Relaxed point defects in Ca2Pb3O8 (C2/m)

Each is one defect in a periodic cell, named by the atoms that it adds and removes. Nearby atoms may have rearranged, and its site needn't be the most stable one. Unless it was free, the lattice is the bulk crystal's, which may come from another functional.

One interstitial Cu atom (Ca8CuO32Pb12), relaxed in r2SCAN with the lattice free:
53
Lattice="11.6286 0.0533 0.0413 9.5235 -6.6216 5.207 -9.5843 -6.732 -5.2354" pbc="T T T"
O -5.213 -6.691 -4.954
O 0.613 -6.712 -4.769
Ca 4.599 -6.664 -3.384
O -3.193 -8.508 -3.168
O 2.553 -8.192 -3.065
O 2.545 -5.256 -3.07
O -3.25 -4.864 -3.148
Pb -4.663 -9.956 -2.566
Pb 1.006 -6.714 -2.568
Pb -4.767 -3.406 -2.628
O 5.343 -8.482 -2.1
O -0.544 -8.178 -2.096
O -0.543 -5.231 -2.091
O 5.291 -4.806 -2.102
Ca 3.318 -3.364 -1.93
Ca -2.578 -6.683 -1.826
Ca 3.126 -9.986 -1.674
O 7.17 -9.996 -0.365
O 1.334 -6.719 -0.372
O 7.19 -3.317 -0.388
O 1.325 -10.054 -0.275
O 7.209 -6.645 -0.336
O 1.459 -3.409 -0.334
Pb 5.738 -11.726 -0.066
Pb 11.516 -11.582 0.047
Pb 5.769 -8.209 0.014
Pb 5.8 -5.06 0.016
Pb 11.536 -4.938 0.046
Pb 5.806 -1.542 -0.046
Pb 11.533 -8.407 0.053
Pb 11.608 -1.711 0.072
O 4.371 -9.976 0.362
O 10.128 -9.985 0.421
O 10.161 -6.655 0.446
O 4.366 -6.626 0.394
O 4.386 -3.295 0.414
O 10.21 -3.303 0.399
Cu 2.529 -3.894 1.131
Ca 8.284 -9.989 1.838
Ca 14.128 -6.704 1.837
Ca 8.358 -3.297 1.816
O 6.294 -8.538 2.102
O 12.094 -8.105 2.136
O 6.361 -4.74 2.11
O 12.103 -5.15 2.151
Pb 10.564 -6.64 2.664
O 14.823 -4.578 2.84
O 14.812 -8.535 3.065
O 9.028 -8.134 3.137
O 9.011 -5.169 3.136
Ca 6.996 -6.652 3.356
O 16.699 -6.57 4.692
O 10.894 -6.655 4.863
